Relaxed structures from a DFT study of these cases:
- tricarbonyl(trimethylenemethane)ruthenium adsorbed on a full inhibitor layer of bis(dimethylamino)dimethylsilane (bound by SiMe2(NMe2)2 → SiC4H12N* + C2H6N*; 1.1 per nm²) on bare TiN(100)
- the reaction [C2H6N]* + Ru(tmm)(CO)3 → [C2H6N]Ru(tmm)(CO)2* + CO (Ru(tmm)(CO)3 = tricarbonyl(trimethylenemethane)ruthenium) at a full inhibitor layer of bis(dimethylamino)dimethylsilane (bound by SiMe2(NMe2)2 → SiC4H12N* + C2H6N*; 1.1 per nm²) on bare TiN(100)
- the reaction Ru(tmm)(CO)3 → Ru(tmm)(CO)2* + CO* (Ru(tmm)(CO)3 = tricarbonyl(trimethylenemethane)ruthenium) at a full inhibitor layer of bis(dimethylamino)dimethylsilane (bound by SiMe2(NMe2)2 → SiC4H12N* + C2H6N*; 1.1 per nm²) on bare TiN(100)
- tricarbonyl(trimethylenemethane)ruthenium adsorbed on a full inhibitor layer of bis(dimethylamino)dimethylsilane (bound by SiMe2(NMe2)2 → SiC4H12N* + C2H6N*; 1.1 per nm²), less one molecule per cell, on bare TiN(100)

They can include metastable forms and reference structures, such as a clean host or a free molecule. Learned potentials proposed many of the starting structures, and made any amorphous part.

A slab (C19H42N84O3RuSi2Ti80), relaxed in r2SCAN+rVV10 with the first 80 atoms held:
231
Lattice="13.3585 0 0 0 13.3585 0 0 0 27.5" pbc="T T F"
N 0 0 6
N 6.679 0 6
Ti 4.676 0.668 6
Ti 11.355 0.668 6
N 2.672 1.336 6
N 9.351 1.336 6
Ti 0.668 2.004 6
Ti 7.347 2.004 6
N 5.343 2.672 6
N 12.023 2.672 6
Ti 3.34 3.34 6
Ti 10.019 3.34 6
N 1.336 4.008 6
N 8.015 4.008 6
Ti 6.011 4.676 6
Ti 12.691 4.676 6
N 4.008 5.343 6
N 10.687 5.343 6
Ti 2.004 6.011 6
Ti 8.683 6.011 6
N 0 6.679 6
N 6.679 6.679 6
Ti 4.676 7.347 6
Ti 11.355 7.347 6
N 2.672 8.015 6
N 9.351 8.015 6
Ti 0.668 8.683 6
Ti 7.347 8.683 6
N 5.343 9.351 6
N 12.023 9.351 6
Ti 3.34 10.019 6
Ti 10.019 10.019 6
N 1.336 10.687 6
N 8.015 10.687 6
Ti 6.011 11.355 6
Ti 12.691 11.355 6
N 4.008 12.023 6
N 10.687 12.023 6
Ti 2.004 12.691 6
Ti 8.683 12.691 6
Ti 0 0 8.112
Ti 6.679 0 8.112
N 4.676 0.668 8.112
N 11.355 0.668 8.112
Ti 2.672 1.336 8.112
Ti 9.351 1.336 8.112
N 0.668 2.004 8.112
N 7.347 2.004 8.112
Ti 5.343 2.672 8.112
Ti 12.023 2.672 8.112
N 3.34 3.34 8.112
N 10.019 3.34 8.112
Ti 1.336 4.008 8.112
Ti 8.015 4.008 8.112
N 6.011 4.676 8.112
N 12.691 4.676 8.112
Ti 4.008 5.343 8.112
Ti 10.687 5.343 8.112
N 2.004 6.011 8.112
N 8.683 6.011 8.112
Ti 0 6.679 8.112
Ti 6.679 6.679 8.112
N 4.676 7.347 8.112
N 11.355 7.347 8.112
Ti 2.672 8.015 8.112
Ti 9.351 8.015 8.112
N 0.668 8.683 8.112
N 7.347 8.683 8.112
Ti 5.343 9.351 8.112
Ti 12.023 9.351 8.112
N 3.34 10.019 8.112
N 10.019 10.019 8.112
Ti 1.336 10.687 8.112
Ti 8.015 10.687 8.112
N 6.011 11.355 8.112
N 12.691 11.355 8.112
Ti 4.008 12.023 8.112
Ti 10.687 12.023 8.112
N 2.004 12.691 8.112
N 8.683 12.691 8.112
Ti 4.689 0.655 10.225
Ti 11.382 0.654 10.2
N 2.676 1.328 10.241
N 9.358 1.338 10.232
Ti 0.663 1.97 10.21
Ti 7.328 1.987 10.221
N 5.342 2.67 10.236
N 12.023 2.669 10.231
Ti 3.349 3.336 10.211
Ti 10.023 3.359 10.225
N 1.332 4.001 10.234
N 8.014 4.007 10.232
Ti 6.014 4.679 10.22
Ti 12.671 4.688 10.227
N 4.007 5.35 10.228
N 10.687 5.344 10.235
Ti 1.998 6.022 10.219
Ti 8.706 6.019 10.23
N 0.002 6.685 10.232
N 6.682 6.681 10.23
Ti 11.356 7.33 10.23
Ti 4.676 7.361 10.197
N 2.671 8.023 10.239
N 9.354 8.016 10.241
Ti 0.67 8.702 10.249
Ti 7.344 8.681 10.228
N 12.024 9.356 10.248
Ti 10.021 10.013 10.221
N 1.339 10.685 10.217
N 8.013 10.685 10.237
Ti 6.008 11.366 10.24
Ti 12.723 11.373 10.229
N 10.685 12.023 10.232
Ti 1.976 12.678 10.242
Ti 8.658 12.698 10.214
N 6.675 13.356 10.228
N 5.341 9.356 10.263
Ti 3.328 10.031 10.255
N 4.001 12.023 10.255
N 0.002 13.356 10.258
Ti 2.593 1.37 12.222
Ti 9.363 1.369 12.212
Ti 12.046 2.656 12.217
Ti 5.357 2.761 12.229
Ti 1.344 4.007 12.209
Ti 8.008 4.009 12.216
Ti 3.986 5.347 12.213
Ti 0.104 6.656 12.239
Ti 6.665 6.663 12.244
Ti 9.27 8.053 12.235
Ti 12.028 9.43 12.228
Ti 8.013 10.683 12.232
Ti 10.662 12.037 12.218
N 11.335 0.673 12.324
Ti 10.643 5.228 12.313
N 4.679 7.344 12.284
Ti 2.697 8.036 12.253
Ti 5.366 9.334 12.322
Ti 1.316 10.675 12.34
N 12.65 11.36 12.35
Ti 3.985 11.923 12.263
N 2.01 12.717 12.333
Ti 6.796 13.339 12.299
N 0.671 2.015 12.357
N 7.346 2.016 12.352
N 3.337 3.339 12.379
N 10.016 3.318 12.395
N 6.005 4.68 12.391
N 12.703 4.672 12.363
N 2.018 6.008 12.381
N 8.678 6.017 12.364
N 0.656 8.657 12.363
N 7.349 8.682 12.39
N 3.356 10.007 12.386
N 10.018 10.02 12.383
N 6.009 11.356 12.368
N 8.704 12.698 12.369
Ti 13.337 13.344 12.546
N 4.676 0.683 12.67
N 11.363 7.357 12.671
H 5.791 6.796 14.312
H 3.534 7.511 14.308
Si 4.94 0.461 14.39
Si 11.414 7.056 14.383
N 13.224 0.046 14.51
C 1.1 10.654 14.494
H 2.843 12.521 14.522
N 6.669 0.018 14.606
N 10.718 5.419 14.641
H 0.555 6.413 14.601
H 11.568 12.121 14.685
H 1.577 1.213 14.818
H 7.323 2.024 14.85
H 12.569 4.407 14.832
H 8.058 11.8 14.754
H 8.721 6.099 14.864
H 6.358 11.28 14.903
H 4.204 11.436 14.915
H 8.588 0.794 14.991
H 5.169 2.922 14.974
H 9.389 8.443 14.982
C 3.821 12.461 15.007
H 11.128 3.403 15.072
H 8.956 4.361 15.09
C 13.155 7.041 15.09
H 7.046 7.775 15.148
H 0.198 8.055 15.133
C 7.541 1.028 15.227
C 6.015 7.419 15.21
C 7.068 12.065 15.152
C 12.08 12.92 15.238
C 4.625 2.043 15.34
H 3.563 2.298 15.312
C 11.569 4.39 15.259
C 9.393 5.35 15.276
C 3.736 8.058 15.258
C 10.419 8.309 15.333
N 5.1 8.546 15.313
H 10.89 9.296 15.28
H 11.34 0.359 15.434
C 0.695 0.86 15.36
H 3.032 8.885 15.351
O 0.904 10.574 15.617
H 0.165 1.757 15.731
H 5.957 6.709 16.049
H 3.489 7.315 16.035
H 13.094 6.665 16.117
H 3.644 12.612 16.072
H 1.045 0.304 16.244
H 7.163 12.118 16.238
H 12.365 12.493 16.211
H 7.436 1.016 16.318
H 11.637 4.526 16.345
H 4.909 1.899 16.388
H 9.464 5.487 16.362
H 10.347 8.04 16.39
C 7.265 9.385 17.322
O 8.414 9.528 17.389
Ru 5.404 9.302 17.454
C 5.228 11.145 17.488
H 4.484 6.576 17.843
H 2.692 8.32 17.782
O 5.156 12.268 17.785
C 5.09 7.263 18.422
C 3.35 8.958 18.358
H 2.898 9.852 18.771
H 5.971 6.839 18.889
C 4.451 8.372 19.051
C 5.351 9.312 19.652
H 6.26 8.94 20.108
H 4.946 10.219 20.084

A slab (C18H42N84O2RuSi2Ti80), relaxed in r2SCAN+rVV10 with the first 80 atoms held:
229
Lattice="13.3585 0 0 0 13.3585 0 0 0 27.5" pbc="T T F"
N 0 0 6
N 6.679 0 6
Ti 4.676 0.668 6
Ti 11.355 0.668 6
N 2.672 1.336 6
N 9.351 1.336 6
Ti 0.668 2.004 6
Ti 7.347 2.004 6
N 5.343 2.672 6
N 12.023 2.672 6
Ti 3.34 3.34 6
Ti 10.019 3.34 6
N 1.336 4.008 6
N 8.015 4.008 6
Ti 6.011 4.676 6
Ti 12.691 4.676 6
N 4.008 5.343 6
N 10.687 5.343 6
Ti 2.004 6.011 6
Ti 8.683 6.011 6
N 0 6.679 6
N 6.679 6.679 6
Ti 4.676 7.347 6
Ti 11.355 7.347 6
N 2.672 8.015 6
N 9.351 8.015 6
Ti 0.668 8.683 6
Ti 7.347 8.683 6
N 5.343 9.351 6
N 12.023 9.351 6
Ti 3.34 10.019 6
Ti 10.019 10.019 6
N 1.336 10.687 6
N 8.015 10.687 6
Ti 6.011 11.355 6
Ti 12.691 11.355 6
N 4.008 12.023 6
N 10.687 12.023 6
Ti 2.004 12.691 6
Ti 8.683 12.691 6
Ti 0 0 8.112
Ti 6.679 0 8.112
N 4.676 0.668 8.112
N 11.355 0.668 8.112
Ti 2.672 1.336 8.112
Ti 9.351 1.336 8.112
N 0.668 2.004 8.112
N 7.347 2.004 8.112
Ti 5.343 2.672 8.112
Ti 12.023 2.672 8.112
N 3.34 3.34 8.112
N 10.019 3.34 8.112
Ti 1.336 4.008 8.112
Ti 8.015 4.008 8.112
N 6.011 4.676 8.112
N 12.691 4.676 8.112
Ti 4.008 5.343 8.112
Ti 10.687 5.343 8.112
N 2.004 6.011 8.112
N 8.683 6.011 8.112
Ti 0 6.679 8.112
Ti 6.679 6.679 8.112
N 4.676 7.347 8.112
N 11.355 7.347 8.112
Ti 2.672 8.015 8.112
Ti 9.351 8.015 8.112
N 0.668 8.683 8.112
N 7.347 8.683 8.112
Ti 5.343 9.351 8.112
Ti 12.023 9.351 8.112
N 3.34 10.019 8.112
N 10.019 10.019 8.112
Ti 1.336 10.687 8.112
Ti 8.015 10.687 8.112
N 6.011 11.355 8.112
N 12.691 11.355 8.112
Ti 4.008 12.023 8.112
Ti 10.687 12.023 8.112
N 2.004 12.691 8.112
N 8.683 12.691 8.112
Ti 4.691 0.655 10.224
Ti 11.384 0.655 10.204
N 2.678 1.333 10.24
N 9.359 1.338 10.235
Ti 0.66 1.969 10.214
Ti 7.327 1.986 10.223
N 5.342 2.669 10.239
N 12.024 2.671 10.234
Ti 3.346 3.331 10.217
Ti 10.023 3.357 10.227
N 1.332 4.002 10.238
N 8.013 4.006 10.234
Ti 6.012 4.678 10.222
Ti 12.674 4.693 10.233
N 4.006 5.346 10.23
N 10.686 5.343 10.237
Ti 2 6.024 10.223
Ti 8.707 6.019 10.234
N -0.001 6.68 10.234
N 6.681 6.68 10.235
Ti 11.352 7.33 10.229
Ti 4.672 7.356 10.199
N 2.672 8.022 10.231
N 9.35 8.016 10.24
Ti 0.662 8.672 10.226
Ti 7.338 8.683 10.234
N 12.024 9.356 10.241
Ti 3.354 10.022 10.234
Ti 10.021 10.009 10.224
N 1.337 10.684 10.237
N 8.015 10.685 10.237
Ti 6.01 11.368 10.239
Ti 12.699 11.385 10.206
N 4.003 12.024 10.246
N 10.682 12.023 10.234
Ti 1.984 12.705 10.216
Ti 8.664 12.696 10.22
N 6.679 13.356 10.23
N 0.002 -0.001 10.253
N 5.345 9.354 10.26
Ti 2.594 1.371 12.223
Ti 9.362 1.368 12.217
Ti 12.051 2.653 12.221
Ti 5.358 2.757 12.235
Ti 1.343 4.009 12.215
Ti 8.007 4.008 12.218
Ti 3.982 5.347 12.217
Ti 0.102 6.658 12.24
Ti 6.662 6.662 12.246
Ti 2.689 8.045 12.248
Ti 9.267 8.057 12.238
Ti 12.046 9.432 12.219
Ti 1.33 10.681 12.221
Ti 8.013 10.683 12.233
Ti 10.663 12.035 12.222
N 11.341 0.67 12.331
Ti 10.643 5.226 12.315
N 4.675 7.346 12.287
Ti 5.364 9.338 12.315
Ti 3.975 11.922 12.251
N 2.005 12.695 12.326
Ti 6.796 13.335 12.303
N 0.671 2.011 12.362
N 7.346 2.013 12.359
N 3.336 3.337 12.384
N 10.018 3.317 12.397
N 6.003 4.68 12.395
N 12.702 4.674 12.368
N 2.015 6.012 12.388
N 8.677 6.017 12.368
N 0.663 8.689 12.378
N 7.344 8.683 12.396
N 3.334 10.014 12.385
N 10.023 10.021 12.382
N 12.682 11.345 12.361
N 6.006 11.355 12.362
N 8.707 12.696 12.372
Ti 13.349 13.323 12.546
N 4.67 0.673 12.676
N 11.365 7.361 12.665
H 5.707 6.863 14.343
H 3.466 7.611 14.314
Si 4.92 0.409 14.393
Si 11.348 7.085 14.381
H 2.835 12.397 14.513
N 13.265 13.35 14.512
N 10.716 5.423 14.644
N 6.655 13.341 14.61
H 0.496 6.572 14.681
H 8.061 11.777 14.735
H 11.637 12.038 14.699
H 1.611 1.168 14.813
H 12.609 4.495 14.846
H 7.294 1.993 14.866
H 8.69 6.015 14.862
H 9.218 8.369 14.871
H 6.367 11.238 14.896
H 4.237 11.365 14.922
H 8.564 0.77 15.016
H 5.143 2.853 15.007
C 3.819 12.376 14.993
H 11.216 3.426 15.072
H 9.002 4.288 15.089
C 13.061 7.174 15.147
C 7.071 12.028 15.143
C 7.514 0.997 15.243
H 6.956 7.785 15.242
H 0.058 8.207 15.158
H 10.656 9.301 15.232
C 12.12 12.863 15.238
C 0.702 0.861 15.338
H 3.532 2.237 15.331
C 11.608 4.432 15.265
C 9.392 5.297 15.276
C 5.913 7.459 15.261
C 3.655 8.17 15.263
C 10.239 8.291 15.267
H 2.971 9.02 15.317
H 11.358 0.288 15.401
C 4.593 1.974 15.365
N 5.03 8.614 15.353
H 0.168 1.789 15.618
H 3.358 7.446 16.041
H 5.805 6.741 16.089
H 3.635 12.543 16.055
H 13.002 6.826 16.184
H 7.176 12.075 16.228
H 12.4 12.473 16.228
H 1.01 0.37 16.274
H 7.396 0.981 16.333
H 10.128 8.019 16.32
H 4.868 1.822 16.413
H 11.66 4.567 16.353
H 9.454 5.436 16.362
C 7.191 9.373 17.396
Ru 5.325 9.358 17.499
O 8.343 9.466 17.482
C 5.223 11.207 17.513
H 2.577 8.457 17.777
O 5.191 12.339 17.785
H 4.316 6.658 17.86
C 3.247 9.076 18.362
C 4.932 7.325 18.453
H 2.814 9.978 18.778
H 5.794 6.874 18.931
C 4.316 8.451 19.075
C 5.233 9.363 19.694
H 4.846 10.279 20.123
H 6.121 8.963 20.168

A slab (C13H24N82O3RuSiTi80), relaxed in r2SCAN+rVV10 with the first 80 atoms held:
204
Lattice="13.3585 0 0 0 13.3585 0 0 0 25" pbc="T T F"
N 0 0 6
N 6.679 0 6
Ti 4.676 0.668 6
Ti 11.355 0.668 6
N 2.672 1.336 6
N 9.351 1.336 6
Ti 0.668 2.004 6
Ti 7.347 2.004 6
N 5.343 2.672 6
N 12.023 2.672 6
Ti 3.34 3.34 6
Ti 10.019 3.34 6
N 1.336 4.008 6
N 8.015 4.008 6
Ti 6.011 4.676 6
Ti 12.691 4.676 6
N 4.008 5.343 6
N 10.687 5.343 6
Ti 2.004 6.011 6
Ti 8.683 6.011 6
N 0 6.679 6
N 6.679 6.679 6
Ti 4.676 7.347 6
Ti 11.355 7.347 6
N 2.672 8.015 6
N 9.351 8.015 6
Ti 0.668 8.683 6
Ti 7.347 8.683 6
N 5.343 9.351 6
N 12.023 9.351 6
Ti 3.34 10.019 6
Ti 10.019 10.019 6
N 1.336 10.687 6
N 8.015 10.687 6
Ti 6.011 11.355 6
Ti 12.691 11.355 6
N 4.008 12.023 6
N 10.687 12.023 6
Ti 2.004 12.691 6
Ti 8.683 12.691 6
Ti 0 0 8.112
Ti 6.679 0 8.112
N 4.676 0.668 8.112
N 11.355 0.668 8.112
Ti 2.672 1.336 8.112
Ti 9.351 1.336 8.112
N 0.668 2.004 8.112
N 7.347 2.004 8.112
Ti 5.343 2.672 8.112
Ti 12.023 2.672 8.112
N 3.34 3.34 8.112
N 10.019 3.34 8.112
Ti 1.336 4.008 8.112
Ti 8.015 4.008 8.112
N 6.011 4.676 8.112
N 12.691 4.676 8.112
Ti 4.008 5.343 8.112
Ti 10.687 5.343 8.112
N 2.004 6.011 8.112
N 8.683 6.011 8.112
Ti 0 6.679 8.112
Ti 6.679 6.679 8.112
N 4.676 7.347 8.112
N 11.355 7.347 8.112
Ti 2.672 8.015 8.112
Ti 9.351 8.015 8.112
N 0.668 8.683 8.112
N 7.347 8.683 8.112
Ti 5.343 9.351 8.112
Ti 12.023 9.351 8.112
N 3.34 10.019 8.112
N 10.019 10.019 8.112
Ti 1.336 10.687 8.112
Ti 8.015 10.687 8.112
N 6.011 11.355 8.112
N 12.691 11.355 8.112
Ti 4.008 12.023 8.112
Ti 10.687 12.023 8.112
N 2.004 12.691 8.112
N 8.683 12.691 8.112
Ti 4.691 0.664 10.219
Ti 11.354 0.661 10.212
N 2.677 1.331 10.24
N 9.354 1.338 10.233
Ti 0.67 2.005 10.221
Ti 7.337 1.987 10.232
N 5.343 2.669 10.237
N 12.022 2.673 10.237
Ti 3.342 3.328 10.224
Ti 10.019 3.342 10.212
N 1.335 4.009 10.236
N 8.015 4.01 10.236
Ti 6.006 4.671 10.227
Ti 12.69 4.682 10.213
N 10.687 5.345 10.236
N 4.008 5.351 10.238
Ti 2.008 6.01 10.215
Ti 8.69 6.026 10.217
N 0.002 6.681 10.238
N 6.679 6.68 10.239
Ti 4.684 7.375 10.208
Ti 11.349 7.351 10.228
N 2.67 8.015 10.236
N 9.343 8.02 10.24
Ti 0.664 8.686 10.22
Ti 7.322 8.693 10.232
N 12.022 9.352 10.239
Ti 3.374 10.011 10.226
Ti 10.022 10.012 10.236
N 1.339 10.685 10.238
N 8.016 10.685 10.241
Ti 6.002 11.352 10.241
Ti 12.678 11.357 10.218
N 4.009 12.024 10.238
N 10.682 12.021 10.236
Ti 2.011 12.69 10.23
Ti 8.674 12.695 10.24
N 6.68 13.351 10.244
N 13.357 13.357 10.236
N 5.347 9.353 10.261
Ti 2.581 1.366 12.23
Ti 9.373 1.361 12.222
Ti 12.034 2.673 12.228
Ti 5.361 2.767 12.233
Ti 1.335 4.023 12.227
Ti 8.031 4.012 12.221
Ti 3.987 5.349 12.224
Ti 10.687 5.338 12.226
Ti 0.004 6.676 12.227
Ti 6.676 6.665 12.229
Ti 2.671 8.02 12.229
Ti 12.027 9.355 12.236
Ti 1.314 10.689 12.218
Ti 8.015 10.667 12.228
Ti 3.97 11.933 12.237
Ti 13.348 13.347 12.226
N 4.666 7.324 12.329
Ti 9.356 7.996 12.262
Ti 10.679 12.037 12.263
Ti 6.806 13.344 12.314
N 11.361 0.68 12.368
N 0.663 2.007 12.399
N 7.352 2.017 12.371
N 3.334 3.343 12.387
N 10.026 3.345 12.387
N 6.011 4.683 12.402
N 12.691 4.681 12.386
N 2.001 6.017 12.389
N 8.686 6.004 12.37
N 11.364 7.342 12.376
N 0.664 8.683 12.38
N 7.347 8.675 12.369
N 3.327 10.017 12.367
N 10.018 10.013 12.386
N 6.013 11.357 12.352
N 12.693 11.353 12.383
N 1.998 12.692 12.388
N 8.702 12.69 12.393
Ti 5.352 9.327 12.538
N 4.656 0.677 12.691
Si 4.908 0.538 14.398
N 5.232 9.17 14.532
N 6.617 0.054 14.651
O 9.504 7.85 14.7
H 3.137 9.086 14.662
O 10.756 12.129 14.717
H 3.942 11.57 14.762
H 7.377 2.022 14.851
H 5.19 3.012 14.892
H 7.291 9.217 14.93
H 6.193 11.342 14.863
H 7.902 11.797 15.038
H 8.562 0.727 15.077
H 3.963 7.581 15.148
H 0.018 8.174 15.119
H 2.776 12.855 15.133
H 3.57 2.441 15.249
C 4.028 8.688 15.161
H 0.477 9.95 15.163
C 3.832 12.578 15.188
C 7.524 1.029 15.269
C 4.625 2.161 15.294
C 10.205 8.506 15.339
C 6.372 8.789 15.331
C 6.869 12.098 15.258
H 6.518 7.689 15.361
C 10.971 11.195 15.361
C 13.331 9.12 15.646
H 3.967 8.993 16.219
H 4.109 12.475 16.243
H 4.91 2.066 16.347
H 7.383 1.067 16.357
H 6.263 9.118 16.378
Ru 11.273 9.649 16.417
H 6.764 12.139 16.352
H 12.392 7.114 17.125
C 13.191 9.129 17.067
H 0.141 11.27 17.205
C 12.377 8.085 17.604
C 12.998 10.419 17.649
C 9.89 10.007 17.69
O 9.071 10.22 18.459
H 12.139 8.096 18.661
H 12.774 10.49 18.706

A slab (C13H24N82O3RuSiTi80), relaxed in r2SCAN+rVV10 with the first 80 atoms held:
204
Lattice="13.3585 0 0 0 13.3585 0 0 0 25" pbc="T T F"
N 0 0 6
N 6.679 0 6
Ti 4.676 0.668 6
Ti 11.355 0.668 6
N 2.672 1.336 6
N 9.351 1.336 6
Ti 0.668 2.004 6
Ti 7.347 2.004 6
N 5.343 2.672 6
N 12.023 2.672 6
Ti 3.34 3.34 6
Ti 10.019 3.34 6
N 1.336 4.008 6
N 8.015 4.008 6
Ti 6.011 4.676 6
Ti 12.691 4.676 6
N 4.008 5.343 6
N 10.687 5.343 6
Ti 2.004 6.011 6
Ti 8.683 6.011 6
N 0 6.679 6
N 6.679 6.679 6
Ti 4.676 7.347 6
Ti 11.355 7.347 6
N 2.672 8.015 6
N 9.351 8.015 6
Ti 0.668 8.683 6
Ti 7.347 8.683 6
N 5.343 9.351 6
N 12.023 9.351 6
Ti 3.34 10.019 6
Ti 10.019 10.019 6
N 1.336 10.687 6
N 8.015 10.687 6
Ti 6.011 11.355 6
Ti 12.691 11.355 6
N 4.008 12.023 6
N 10.687 12.023 6
Ti 2.004 12.691 6
Ti 8.683 12.691 6
Ti 0 0 8.112
Ti 6.679 0 8.112
N 4.676 0.668 8.112
N 11.355 0.668 8.112
Ti 2.672 1.336 8.112
Ti 9.351 1.336 8.112
N 0.668 2.004 8.112
N 7.347 2.004 8.112
Ti 5.343 2.672 8.112
Ti 12.023 2.672 8.112
N 3.34 3.34 8.112
N 10.019 3.34 8.112
Ti 1.336 4.008 8.112
Ti 8.015 4.008 8.112
N 6.011 4.676 8.112
N 12.691 4.676 8.112
Ti 4.008 5.343 8.112
Ti 10.687 5.343 8.112
N 2.004 6.011 8.112
N 8.683 6.011 8.112
Ti 0 6.679 8.112
Ti 6.679 6.679 8.112
N 4.676 7.347 8.112
N 11.355 7.347 8.112
Ti 2.672 8.015 8.112
Ti 9.351 8.015 8.112
N 0.668 8.683 8.112
N 7.347 8.683 8.112
Ti 5.343 9.351 8.112
Ti 12.023 9.351 8.112
N 3.34 10.019 8.112
N 10.019 10.019 8.112
Ti 1.336 10.687 8.112
Ti 8.015 10.687 8.112
N 6.011 11.355 8.112
N 12.691 11.355 8.112
Ti 4.008 12.023 8.112
Ti 10.687 12.023 8.112
N 2.004 12.691 8.112
N 8.683 12.691 8.112
N -0.001 -0.001 10.236
Ti 4.69 0.664 10.223
Ti 11.354 0.661 10.212
N 2.676 1.331 10.24
N 9.354 1.339 10.233
Ti 0.671 2.005 10.221
Ti 7.337 1.987 10.231
N 5.343 2.669 10.237
N 12.022 2.673 10.237
Ti 3.342 3.328 10.223
Ti 10.019 3.342 10.211
N 1.335 4.01 10.236
N 8.016 4.011 10.236
Ti 6.006 4.67 10.227
Ti 12.69 4.681 10.213
N 10.687 5.345 10.236
N 4.009 5.351 10.238
Ti 2.008 6.01 10.214
Ti 8.69 6.027 10.217
N 0.002 6.681 10.239
N 6.679 6.679 10.239
Ti 4.684 7.375 10.208
Ti 11.349 7.351 10.227
N 2.671 8.015 10.236
N 9.343 8.02 10.24
Ti 0.664 8.685 10.22
Ti 7.322 8.692 10.232
N 12.022 9.352 10.238
Ti 3.374 10.011 10.226
Ti 10.023 10.012 10.236
N 1.339 10.684 10.237
N 8.016 10.685 10.241
Ti 6.003 11.351 10.241
Ti 12.678 11.357 10.218
N 4.009 12.023 10.238
N 10.682 12.021 10.236
Ti 2.011 12.69 10.229
Ti 8.673 12.695 10.24
N 6.68 13.351 10.244
N 5.347 9.353 10.261
Ti 2.581 1.367 12.23
Ti 9.373 1.361 12.222
Ti 12.034 2.674 12.228
Ti 5.361 2.767 12.234
Ti 1.335 4.024 12.227
Ti 8.031 4.013 12.221
Ti 3.987 5.349 12.224
Ti 10.687 5.338 12.226
Ti 0.004 6.676 12.227
Ti 6.676 6.665 12.229
Ti 2.671 8.02 12.229
Ti 12.026 9.356 12.234
Ti 1.314 10.688 12.218
Ti 8.016 10.667 12.228
Ti 3.971 11.933 12.237
Ti 13.348 13.347 12.225
N 4.666 7.324 12.329
Ti 9.357 7.997 12.263
Ti 10.68 12.037 12.262
Ti 6.806 13.344 12.314
N 11.361 0.68 12.367
N 0.663 2.007 12.4
N 7.352 2.017 12.372
N 3.334 3.343 12.387
N 10.026 3.345 12.387
N 6.011 4.683 12.402
N 12.691 4.681 12.387
N 2.001 6.017 12.39
N 8.687 6.004 12.371
N 11.364 7.343 12.376
N 0.664 8.684 12.38
N 7.348 8.675 12.37
N 3.327 10.017 12.367
N 10.018 10.014 12.387
N 6.013 11.357 12.352
N 12.693 11.353 12.383
N 1.998 12.691 12.387
N 8.703 12.69 12.392
Ti 5.353 9.326 12.54
N 4.657 0.677 12.689
Si 4.908 0.536 14.397
N 5.234 9.171 14.533
N 6.616 0.052 14.651
O 9.513 7.858 14.703
H 3.139 9.086 14.663
O 10.752 12.152 14.718
H 3.94 11.568 14.756
H 7.376 2.019 14.863
H 5.188 3.01 14.893
H 7.295 9.209 14.923
H 6.191 11.34 14.858
H 7.901 11.793 15.032
H 8.562 0.724 15.073
H 0.037 8.255 15.102
H 2.776 12.854 15.132
H 3.967 7.589 15.17
C 4.03 8.696 15.168
H 0.456 10.04 15.17
C 3.832 12.575 15.185
C 7.526 1.023 15.272
C 4.625 2.158 15.295
H 3.569 2.438 15.25
C 10.208 8.522 15.34
C 6.374 8.795 15.335
C 6.868 12.094 15.255
H 6.511 7.695 15.384
C 10.953 11.22 15.368
C 13.329 9.192 15.642
H 3.968 9.016 16.221
H 4.11 12.469 16.239
H 4.91 2.062 16.347
H 6.763 12.133 16.349
H 7.389 1.052 16.361
H 6.271 9.143 16.376
Ru 11.265 9.675 16.421
H 12.43 7.153 17.101
C 13.192 9.182 17.063
H 0.104 11.326 17.224
C 12.398 8.118 17.59
C 9.889 10.011 17.71
C 12.976 10.462 17.659
O 9.079 10.221 18.489
H 12.164 8.113 18.647
H 12.754 10.518 18.717
